Relaxed structures from a DFT study of these cases:
- a Ga dangling bond (backed by two As and one O) with Si in place of the Ga near the interface of Al2O3 on cation-terminated In0.5Ga0.5As(001)
- a Ga dangling bond (backed by two As and one O) near the interface of Al2O3 on cation-terminated In0.5Ga0.5As(001)

They can include metastable forms and reference structures, such as a clean host or a free molecule. Learned potentials proposed many of the starting structures, and made any amorphous part.

A periodic cell (Al58As48Ga27HIn28O98Si, charge -1, net moment 1 μB), relaxed in r2SCAN:
261
Lattice="11.849 0 0 0 11.7451 0 0.4268 0.5867 31.418" pbc="T T T"
In 6.55 5.613 0.025
In 0.467 0.114 0.058
Ga 9.115 3.126 0.098
O 7.894 10.599 0.117
Ga 2.675 3.301 0.233
In 11.45 6.6 0.273
In 6.15 0.066 0.443
Ga 8.989 9.277 0.838
Ga 2.924 9.18 0.868
As 4.4 4.734 1.508
As 7.666 1.809 1.655
As 10.276 4.707 1.657
As 7.554 7.466 1.738
As 1.695 1.665 1.82
As 1.567 7.469 1.827
As 10.563 10.775 1.881
As 4.449 10.636 2.006
In 0.069 3.216 3.121
In 5.941 3.268 3.078
Ga 9.04 0.362 3.222
Ga 3.128 6.08 3.183
Ga 8.904 6.075 3.24
In 6.022 8.96 3.28
In 0.098 9.113 3.317
Ga 3.024 0.35 3.391
As 1.714 4.633 4.624
As 7.66 10.536 4.616
As 4.48 1.796 4.712
As 10.331 1.834 4.708
As 7.541 4.63 4.686
As 4.357 7.588 4.723
As 10.316 7.566 4.67
As 1.706 10.547 4.786
In 6.055 0.237 6.124
In 0.117 6.118 6.112
Ga 8.979 9.07 6.13
In 11.91 0.307 6.167
Ga 3.059 3.216 6.156
Ga 8.943 3.224 6.177
In 5.997 6.135 6.174
Ga 3.048 9.077 6.222
As 7.607 1.724 7.622
As 1.692 1.756 7.623
As 4.404 4.667 7.636
As 10.347 4.676 7.604
As 1.671 7.592 7.628
As 7.604 7.628 7.613
As 4.445 10.549 7.626
As 10.325 10.539 7.605
Ga 3.063 0.275 9.076
Ga 8.968 0.255 9.086
In 6.013 3.197 9.1
In 11.926 3.204 9.11
Ga 3.042 6.133 9.087
Ga 8.99 6.153 9.061
In 6.009 9.076 9.124
In 11.909 9.063 9.087
As 7.631 4.691 10.528
As 1.677 10.543 10.509
As 4.418 1.732 10.56
As 10.328 1.713 10.555
As 1.665 4.706 10.556
As 4.418 7.561 10.558
As 10.337 7.579 10.566
As 7.614 10.547 10.57
In 11.923 0.223 12.021
Ga 3.043 3.232 11.986
Ga 8.986 3.229 12.01
Ga 3.013 9.041 11.956
Ga 8.953 9.036 12.022
In 6.057 0.312 12.053
In 6.051 6.127 12.059
In 11.935 6.14 12.092
As 1.633 1.797 13.402
As 4.398 10.495 13.35
As 7.637 1.826 13.509
As 4.443 4.636 13.483
As 10.351 4.641 13.542
As 1.665 7.658 13.537
As 10.321 10.475 13.468
As 7.632 7.589 13.554
Ga 3.031 12.012 14.696
Ga 9.032 0.303 14.89
Ga 3.099 6.151 14.891
In 5.994 9.15 14.921
In 6.003 3.212 15.084
In 11.928 3.156 15.051
Ga 8.965 6.059 15.051
In 11.791 8.998 15.065
As 1.6 10.693 16.201
As 4.458 1.431 16.271
As 7.492 10.786 16.288
As 1.834 4.638 16.355
As 4.463 7.592 16.405
As 10.385 1.619 16.518
As 7.721 4.547 16.59
As 10.336 7.443 16.66
Ga 2.795 9.023 17.478
Ga 8.732 9.15 17.537
Ga 3.087 2.872 17.596
In 6.423 6.461 17.764
In 0.46 0.477 18.029
In 0.458 6.046 18.055
O 1.463 7.877 18.168
In 5.966 0.398 18.333
Si 9.33 3.052 18.282
O 7.334 8.205 18.394
O 1.599 2.186 18.559
O 4.348 3.317 18.921
O 8.431 1.914 19.017
O 2.629 9.959 19.124
O 8.688 10.199 19.184
O 3.45 6.032 19.516
O 4.144 0.671 19.638
O 0.741 4.73 19.73
Al 1.195 8.719 19.683
O 5.551 10.127 19.732
Al 4.639 4.825 19.76
O 6.127 5.829 19.782
Al 7.126 9.334 19.765
O 11.395 9.363 19.831
Al 1.167 3.042 20.038
O 11.667 11.8 19.957
Al 3.895 10.731 20.137
Al 10.171 10.705 20.133
Al 4.371 2.236 20.543
O 11.968 7.165 20.569
Al 8.136 1.558 20.755
O 6.357 2.199 20.807
O 11.504 2.568 20.816
Al 3.196 6.834 20.994
O 2.364 8.336 20.996
O 2.616 2.987 21.064
O 9.648 0.549 21.161
Al 0.543 5.63 21.218
O 7.233 8.24 21.202
Al 6.256 6.726 21.343
O 4.817 4.009 21.351
Al 10.991 8.452 21.4
O 9.598 9.691 21.522
Al 11.469 0.892 21.624
O 8.627 3.176 21.552
O 3.185 10.654 21.846
Al 6.745 3.702 21.866
O 7.415 11.939 21.877
Al 10.36 3.365 21.952
O 2.202 5.69 21.987
O 4.627 6.948 22.009
O 4.359 1.256 22.162
O 11.032 5.002 22.189
O 6.984 5.449 22.34
O 1.288 0.973 22.381
Al 3.118 4.1 22.423
O 9.899 7.453 22.468
Al 8.483 8.61 22.52
O 0.369 9.138 22.534
Al 2.191 9.274 22.499
Al 6.045 1.084 22.554
Al 2.921 0.428 22.79
Al 9.039 11.472 22.793
O 10.917 11.513 23.104
O 11.061 2.389 23.258
O 6.56 2.694 23.307
Al 10.333 6.08 23.467
O 1.65 3.777 23.604
O 4.205 4.768 23.682
O 2.914 8.115 23.666
O 8.545 9.99 23.726
Al 1.078 2.096 23.79
Al 3.841 6.574 23.788
O 7.618 7.692 23.844
O 8.87 1.177 23.928
Al 11.857 10.277 23.864
Al 7.359 5.976 24.012
O 1.817 10.339 24.138
O 9.026 5.184 24.22
O 6.208 0.46 24.34
O 2.838 1.324 24.343
O 11.796 6.395 24.437
Al 7.363 1.787 24.563
Al 1.218 5.123 24.726
O 5.28 6.796 24.776
Al 10.353 1.659 24.863
Al 8.185 8.936 25.123
Al 2.429 8.985 25.132
O 12.132 1.455 25.227
Al 5.08 4.712 25.237
O 6.853 4.796 25.224
O 2.669 5.936 25.264
O 11.044 9.555 25.251
O 6.363 9.539 25.411
O 9.492 7.563 25.562
Al 8.579 4.132 25.694
Al 11.431 7.779 25.719
O 10.262 3.339 25.78
Al 6.102 11.235 25.82
Al 3.732 1.489 25.865
Al 5.41 8.153 25.917
O 7.847 2.517 26.047
O 4.663 3.059 25.952
O 1.269 8.307 26.245
O 1.056 4.308 26.304
O 3.75 8.758 26.259
O 9.778 12.232 26.254
O 4.603 11.821 26.516
O 8.609 9.69 26.718
Al 10.302 10.502 26.705
Al 0.775 1.042 26.832
O 4.567 5.369 26.926
Al 2.65 5.103 27.016
O 2.429 1.494 27.109
Al 11.445 3.651 27.079
Al 9.399 6.64 27.058
O 11.163 6.559 27.053
O 6.591 7.469 27.103
O 12.124 11.172 27.069
O 8.753 5.027 27.247
O 6.972 12.04 27.188
Al 8.485 1.265 27.337
Al 2.622 8.086 27.624
Al 4.89 3.664 27.723
O 11.582 2.058 27.866
O 1.945 6.438 27.997
Al 5.624 6.326 28.149
Al 7.648 8.822 28.05
O 3.133 3.804 28.203
O 10.844 9.44 28.214
Al 5.443 12.102 28.334
Al 12.131 6.19 28.447
O 4.184 7.551 28.443
O 4.944 2.089 28.452
O 8.837 2.645 28.524
O 6.302 4.604 28.48
O 8.885 7.446 28.476
O 6.082 9.703 28.466
Al 12.23 10.41 28.625
Al 3.111 1.951 28.744
Al 8.046 4.201 28.713
O 11.764 4.481 28.68
O 1.977 9.519 28.709
O 9.256 12.027 28.794
O 3.74 11.895 29.13
Al 10.566 1.405 29.211
Al 10.015 8.461 29.463
Al 5.215 8.56 29.453
O 8.46 9.486 29.533
O 11.453 7.168 29.68
O 11.756 11.765 29.722
O 6.211 7.108 29.762
Al 3.048 10.476 29.768
Al 8.091 11.148 29.774
O 6.542 12.032 29.817
O 1.745 2.12 29.905
Al 0.656 3.521 30.008
O 8.353 4.732 30.428
O 10.909 2.663 30.562
O 4.199 9.385 30.599
H 4.144 3.244 30.681
O 1.504 4.64 31.056
O 10.483 8.806 31.181
O 2.159 10.791 31.251

A periodic cell (Al58As48Ga27HIn28O98Si, charge -1, net moment 1 μB), relaxed in r2SCAN:
261
Lattice="11.849 0 0 0 11.7451 0 0.4268 0.5867 31.418" pbc="T T T"
In 6.538 5.634 0.023
In 0.485 0.128 0.071
Ga 9.109 3.143 0.097
O 7.876 10.604 0.139
Ga 2.686 3.321 0.251
In 11.447 6.607 0.285
In 6.138 0.079 0.46
Ga 2.917 9.185 0.859
Ga 8.98 9.284 0.852
As 4.396 4.753 1.518
As 7.659 1.826 1.656
As 10.264 4.717 1.664
As 7.539 7.476 1.745
As 1.694 1.681 1.831
As 1.559 7.483 1.832
As 10.557 10.79 1.881
As 4.431 10.642 2.01
In 0.053 3.222 3.128
In 5.93 3.275 3.084
Ga 9.025 0.371 3.222
Ga 3.109 6.088 3.191
Ga 8.886 6.082 3.245
In 6.003 8.967 3.285
In 0.081 9.122 3.321
Ga 3.008 0.351 3.402
As 1.695 4.638 4.63
As 7.638 10.546 4.617
As 4.463 1.802 4.717
As 10.312 1.84 4.711
As 7.525 4.638 4.694
As 4.339 7.593 4.728
As 10.297 7.575 4.674
As 1.686 10.552 4.796
In 6.024 0.233 6.131
In 0.087 6.115 6.115
Ga 8.95 9.075 6.131
In 11.882 0.31 6.173
Ga 3.036 3.217 6.161
Ga 8.925 3.229 6.183
In 5.974 6.137 6.18
Ga 3.026 9.075 6.228
As 7.581 1.724 7.619
As 1.664 1.757 7.627
As 4.379 4.667 7.641
As 10.321 4.68 7.619
As 1.643 7.589 7.628
As 7.576 7.634 7.617
As 4.415 10.542 7.64
As 10.295 10.541 7.61
Ga 3.015 0.26 9.082
Ga 8.931 0.257 9.089
In 5.991 3.194 9.1
In 11.903 3.204 9.117
Ga 3.009 6.128 9.091
Ga 8.953 6.158 9.072
In 5.978 9.065 9.138
In 11.877 9.056 9.084
As 4.389 1.717 10.542
As 7.589 4.696 10.54
As 1.619 10.535 10.528
As 10.287 1.72 10.556
As 1.641 4.702 10.57
As 4.375 7.556 10.57
As 10.309 7.582 10.575
As 7.586 10.54 10.579
In 6 0.287 12.045
Ga 3.023 3.203 11.973
Ga 8.962 3.245 12.012
Ga 2.95 9.02 11.969
Ga 8.931 9.04 12.036
In 11.822 11.934 12.031
In 5.973 6.093 12.074
In 11.903 6.141 12.101
As 1.585 1.761 13.35
As 4.335 10.486 13.35
As 7.586 1.823 13.482
As 4.382 4.589 13.52
As 7.598 7.559 13.522
As 10.33 4.637 13.559
As 1.619 7.642 13.572
As 10.255 10.463 13.551
Ga 2.937 11.994 14.687
Ga 8.912 0.313 14.908
Ga 2.984 6.065 14.933
In 5.929 9.075 14.86
In 12.001 3.183 15.021
In 5.996 3.183 15.082
Ga 8.993 6.125 15.052
In 11.778 8.981 15.147
As 4.332 1.496 16.227
As 1.627 10.646 16.248
As 4.454 7.483 16.331
As 7.337 10.754 16.301
As 10.398 1.593 16.465
As 1.674 4.714 16.532
As 7.711 4.549 16.583
As 10.3 7.462 16.715
Ga 2.902 8.951 17.508
Ga 8.684 9.146 17.483
Ga 3.016 2.951 17.621
In 6.406 6.495 17.789
In 0.468 0.447 18.025
Si 9.258 3.069 17.991
In 5.311 11.517 17.966
In 11.307 5.069 18.126
O 1.482 7.997 18.08
O 7.305 8.241 18.439
O 1.605 2.127 18.617
O 3.732 10.078 18.698
O 4.342 3.329 18.914
O 8.516 2.082 19.012
O 8.769 10.207 19.11
O 3.539 6.065 19.474
O 4.267 0.69 19.633
Al 0.872 8.235 19.629
O 0.78 4.607 19.832
Al 4.678 4.825 19.753
O 6.193 5.794 19.787
O 11.281 9.206 19.84
Al 7.304 9.357 19.842
O 5.916 10.375 20.003
O 11.748 11.658 19.961
Al 1.228 2.939 20.132
Al 10.192 10.65 20.115
Al 4.194 10.774 20.273
Al 4.481 2.236 20.52
Al 8.182 1.588 20.722
O 11.877 7.051 20.69
O 6.414 2.228 20.805
O 11.522 2.482 20.846
O 2.293 8.378 20.781
Al 3.215 6.888 20.917
O 9.684 0.522 21.089
O 2.693 2.93 21.11
O 7.286 8.197 21.229
O 4.858 4.014 21.347
Al 0.587 5.537 21.277
Al 6.281 6.714 21.333
Al 10.922 8.423 21.466
O 9.538 9.683 21.522
Al 11.51 0.8 21.579
O 8.675 3.177 21.575
O 3.223 10.619 21.798
Al 6.796 3.71 21.877
O 7.49 12.003 21.91
Al 10.398 3.314 21.991
O 2.267 5.714 21.955
O 4.64 7.002 21.954
O 4.419 1.169 22.142
O 11.044 4.959 22.232
O 1.314 0.948 22.375
Al 3.174 4.103 22.409
O 6.998 5.461 22.365
Al 2.154 9.258 22.365
O 9.866 7.443 22.532
O 0.35 9.119 22.524
Al 6.098 1.093 22.57
Al 8.46 8.611 22.576
Al 9.063 11.486 22.785
Al 2.947 12.141 22.798
O 10.94 11.492 23.043
O 11.105 2.414 23.324
O 6.593 2.708 23.319
Al 10.34 6.053 23.487
O 1.675 3.793 23.576
O 2.883 8.111 23.555
O 4.238 4.789 23.663
Al 3.846 6.588 23.735
O 8.565 10.01 23.748
Al 1.098 2.098 23.781
Al 11.883 10.289 23.85
O 8.935 1.187 23.945
O 7.607 7.717 23.904
Al 7.353 5.997 24.04
O 1.849 10.363 24.057
O 2.871 1.34 24.327
O 9.021 5.202 24.255
O 6.259 0.476 24.356
O 11.807 6.396 24.436
Al 7.42 1.797 24.561
Al 1.237 5.129 24.717
O 5.277 6.823 24.743
Al 10.386 1.703 24.909
Al 2.446 8.986 25.041
O 12.169 1.451 25.236
Al 5.078 4.744 25.235
O 2.687 5.956 25.233
Al 8.203 8.969 25.154
O 11.068 9.593 25.246
O 6.849 4.823 25.254
O 6.385 9.576 25.426
O 9.519 7.603 25.579
Al 8.585 4.158 25.721
Al 11.444 7.801 25.708
O 10.284 3.375 25.812
Al 6.128 11.269 25.841
Al 3.747 1.518 25.864
Al 5.431 8.176 25.889
O 7.872 2.536 26.048
O 4.657 3.095 25.953
O 1.293 8.335 26.185
O 3.762 8.781 26.178
O 9.803 0.523 26.289
O 1.083 4.325 26.301
O 4.625 11.859 26.522
O 8.634 9.729 26.735
Al 10.329 10.532 26.711
Al 0.799 1.065 26.849
O 4.571 5.406 26.918
Al 2.666 5.135 27.01
O 2.45 1.524 27.114
Al 11.476 3.684 27.097
O 11.187 6.589 27.056
Al 9.422 6.672 27.07
O 6.613 7.499 27.084
O 12.144 11.195 27.077
O 6.991 12.072 27.212
O 8.762 5.066 27.261
Al 8.501 1.3 27.363
Al 2.642 8.132 27.569
Al 4.898 3.701 27.723
O 11.604 2.086 27.878
O 1.964 6.486 27.969
Al 5.637 6.364 28.13
Al 7.668 8.855 28.059
O 3.144 3.844 28.209
O 10.866 9.463 28.221
Al 5.458 12.145 28.346
O 4.205 7.609 28.39
O 4.957 2.129 28.458
O 8.825 2.687 28.529
O 6.305 4.643 28.473
Al 12.159 6.23 28.451
O 8.9 7.477 28.485
O 6.106 9.732 28.474
Al 0.405 10.429 28.629
Al 8.045 4.24 28.721
O 11.8 4.517 28.688
O 2.005 9.549 28.678
Al 3.125 1.988 28.753
O 9.268 12.072 28.831
O 3.756 11.928 29.138
Al 10.603 1.418 29.229
Al 5.223 8.589 29.441
Al 10.03 8.49 29.473
O 8.483 9.522 29.537
O 11.479 7.202 29.686
O 11.783 11.783 29.727
O 6.204 7.13 29.753
Al 3.064 10.5 29.757
Al 8.097 11.179 29.792
O 6.547 12.063 29.831
O 1.756 2.147 29.91
Al 0.671 3.55 30.022
O 8.351 4.763 30.435
O 10.92 2.692 30.565
O 4.204 9.401 30.592
H 4.146 3.248 30.698
O 1.517 4.665 31.073
O 10.477 8.813 31.198
O 2.159 10.797 31.235

A periodic cell (Al58As48Ga27HIn28O98Si, charge +2), relaxed in HSE06:
261
Lattice="11.849 0 0 0 11.7451 0 0.4268 0.5867 31.418" pbc="T T T"
In 6.513 5.635 0.027
In 0.488 0.109 0.067
Ga 9.086 3.134 0.082
O 7.886 10.6 0.121
Ga 2.661 3.306 0.231
In 11.425 6.606 0.276
In 6.149 0.051 0.459
Ga 2.918 9.167 0.842
Ga 8.973 9.274 0.837
As 4.401 4.721 1.523
As 7.657 1.804 1.66
As 10.267 4.701 1.656
As 1.691 1.665 1.829
As 1.552 7.467 1.824
As 7.54 7.459 1.751
As 10.563 10.769 1.881
As 4.443 10.614 2.007
In 0.055 3.211 3.113
In 5.942 3.254 3.077
Ga 9.035 0.359 3.216
Ga 3.116 6.075 3.176
Ga 8.9 6.063 3.238
In 6.01 8.949 3.283
In 0.094 9.107 3.311
Ga 3.024 0.335 3.387
As 1.701 4.621 4.626
As 7.649 10.526 4.622
As 4.481 1.784 4.717
As 10.33 1.827 4.717
As 7.538 4.614 4.696
As 4.353 7.575 4.735
As 10.319 7.559 4.675
As 1.699 10.533 4.793
In 6.049 0.225 6.117
In 11.903 0.293 6.15
Ga 3.052 3.202 6.143
In 0.116 6.109 6.099
Ga 8.974 9.06 6.118
Ga 8.94 3.214 6.181
In 5.994 6.118 6.158
Ga 3.041 9.061 6.222
As 1.682 1.735 7.625
As 7.599 1.704 7.641
As 4.405 4.653 7.637
As 10.355 4.674 7.621
As 1.664 7.57 7.647
As 7.599 7.609 7.614
As 4.44 10.539 7.64
As 10.327 10.526 7.611
Ga 8.968 0.233 9.078
Ga 3.043 0.256 9.069
In 6 3.18 9.083
In 11.932 3.189 9.09
Ga 3.048 6.109 9.083
Ga 8.991 6.152 9.055
In 6.003 9.049 9.098
In 11.899 9.046 9.074
As 7.622 4.679 10.523
As 1.658 10.514 10.532
As 4.402 1.72 10.566
As 10.342 1.696 10.56
As 1.676 4.671 10.575
As 4.426 7.545 10.575
As 10.337 7.58 10.601
As 7.608 10.505 10.575
Ga 3.005 9.012 11.949
In 6.021 0.258 11.992
Ga 3.037 3.195 12.003
Ga 8.987 3.218 11.96
In 6.07 6.12 12.04
Ga 8.945 9.03 12.043
In 11.915 11.949 12.019
In 11.961 6.131 12.062
As 7.611 1.788 13.441
As 4.397 10.464 13.363
As 1.625 1.751 13.452
As 4.468 4.635 13.496
As 10.371 4.615 13.516
As 10.288 10.497 13.527
As 1.667 7.634 13.566
As 7.632 7.555 13.618
Ga 3.01 11.936 14.712
Ga 8.955 0.345 14.882
Ga 3.114 6.129 14.899
In 5.954 9.101 14.926
In 5.995 3.118 14.985
In 11.861 3.103 15.035
Ga 9.094 6.065 15.021
In 11.752 8.95 15.042
As 1.554 10.634 16.209
As 4.442 1.425 16.268
As 1.864 4.523 16.303
As 7.496 10.716 16.324
As 4.468 7.562 16.462
As 10.468 1.445 16.601
As 7.71 4.509 16.591
As 10.4 7.387 16.707
Ga 2.803 9.032 17.542
Si 8.762 2.599 17.608
Ga 8.809 9.103 17.587
Ga 3.118 2.862 17.661
In 6.408 6.467 17.859
In 0.648 5.976 17.996
In 5.791 11.846 18.112
O 1.478 7.891 18.242
O 7.41 8.165 18.44
In 1.185 11.785 18.518
O 1.686 2.088 18.641
O 8.174 1.871 18.875
O 4.383 3.356 18.931
O 2.793 10.252 19.023
O 8.72 10.216 19.167
O 3.426 6.05 19.522
O 4.342 0.705 19.6
O 0.711 4.718 19.717
O 5.663 10.196 19.65
Al 4.613 4.85 19.81
O 6.109 5.843 19.818
Al 0.964 8.448 19.797
Al 7.217 9.326 19.791
O 11.3 9.308 19.822
Al 1.183 3.025 20.065
O 11.772 11.719 20.109
Al 10.182 10.734 20.167
Al 4.025 10.799 20.205
Al 4.467 2.276 20.567
Al 8.111 1.58 20.747
O 11.903 7.139 20.651
O 6.376 2.252 20.798
O 11.504 2.573 20.798
O 2.357 8.398 20.894
Al 3.172 6.863 21.005
O 9.64 0.579 21.072
O 2.644 3.009 21.066
Al 0.511 5.584 21.247
O 7.2 8.261 21.224
O 4.825 4.024 21.376
Al 6.24 6.737 21.389
O 8.642 3.189 21.474
Al 10.902 8.471 21.469
O 9.537 9.713 21.526
Al 11.477 0.926 21.697
O 3.236 10.667 21.832
Al 10.356 3.357 21.948
Al 6.76 3.721 21.886
O 7.413 11.961 21.852
O 2.173 5.702 21.957
O 4.604 6.971 21.996
O 4.387 1.219 22.136
O 10.987 5.001 22.202
O 1.319 0.996 22.398
Al 3.101 4.124 22.443
O 6.977 5.464 22.362
O 9.844 7.465 22.49
O 0.358 9.158 22.491
Al 2.181 9.303 22.454
Al 6.061 1.078 22.605
Al 8.433 8.628 22.564
Al 2.938 0.429 22.83
Al 9.029 11.48 22.789
O 10.902 11.497 23.047
O 11.069 2.35 23.218
O 6.59 2.688 23.302
Al 10.293 6.096 23.503
O 1.629 3.807 23.595
O 2.885 8.125 23.602
O 4.19 4.794 23.687
O 8.523 10.012 23.731
Al 1.109 2.112 23.812
Al 3.82 6.594 23.831
Al 11.858 10.297 23.847
O 8.891 1.191 23.902
O 7.589 7.716 23.866
Al 7.311 6.004 24.056
O 1.83 10.364 24.066
O 8.985 5.205 24.234
O 6.238 0.464 24.351
O 2.861 1.358 24.351
O 11.779 6.414 24.422
Al 7.394 1.79 24.573
Al 1.201 5.156 24.736
O 5.289 6.826 24.763
Al 10.345 1.693 24.893
Al 2.425 8.997 25.084
Al 8.177 8.963 25.147
O 12.129 1.471 25.219
O 6.827 4.797 25.235
O 2.654 5.979 25.242
O 11.047 9.587 25.228
Al 5.063 4.71 25.25
O 6.368 9.567 25.423
O 9.496 7.588 25.549
Al 8.572 4.158 25.712
Al 11.424 7.811 25.718
O 10.277 3.38 25.763
Al 3.733 1.514 25.899
Al 5.415 8.179 25.927
Al 6.113 11.256 25.856
O 7.877 2.534 26.03
O 4.651 3.077 25.96
O 1.267 8.342 26.201
O 3.744 8.782 26.199
O 9.771 0.52 26.256
O 1.058 4.337 26.3
O 4.611 11.85 26.52
O 8.622 9.72 26.716
Al 10.306 10.534 26.707
Al 0.765 1.073 26.837
O 4.546 5.393 26.911
Al 2.643 5.131 27.027
O 11.164 6.592 27.046
O 2.418 1.514 27.116
Al 11.444 3.688 27.087
Al 9.399 6.674 27.059
O 6.609 7.486 27.087
O 12.112 11.203 27.056
O 8.748 5.064 27.248
O 6.975 12.082 27.203
Al 8.489 1.307 27.364
Al 2.626 8.125 27.59
Al 4.873 3.697 27.734
O 11.569 2.089 27.859
O 1.943 6.484 27.974
Al 5.624 6.356 28.133
Al 7.662 8.852 28.055
O 3.122 3.834 28.204
O 10.857 9.465 28.202
Al 12.134 6.227 28.445
O 4.199 7.596 28.38
Al 5.448 12.15 28.357
O 4.929 2.124 28.457
O 8.779 2.693 28.512
O 6.281 4.643 28.465
O 8.891 7.481 28.473
O 6.099 9.718 28.457
Al 0.395 10.43 28.606
Al 8.018 4.243 28.718
O 11.778 4.514 28.677
O 1.992 9.556 28.669
Al 3.102 1.978 28.756
O 9.267 12.079 28.812
O 3.746 11.925 29.132
Al 10.613 1.401 29.228
Al 5.216 8.581 29.429
Al 10.025 8.49 29.459
O 8.483 9.528 29.518
O 11.469 7.202 29.68
Al 3.055 10.498 29.749
O 11.786 11.778 29.716
O 6.186 7.12 29.757
Al 8.097 11.182 29.777
O 6.545 12.058 29.831
O 1.731 2.141 29.908
Al 0.647 3.544 30.016
O 8.315 4.756 30.44
O 10.893 2.688 30.549
O 4.192 9.391 30.573
H 4.137 3.249 30.679
O 1.494 4.646 31.072
O 10.461 8.798 31.188
O 2.165 10.793 31.233
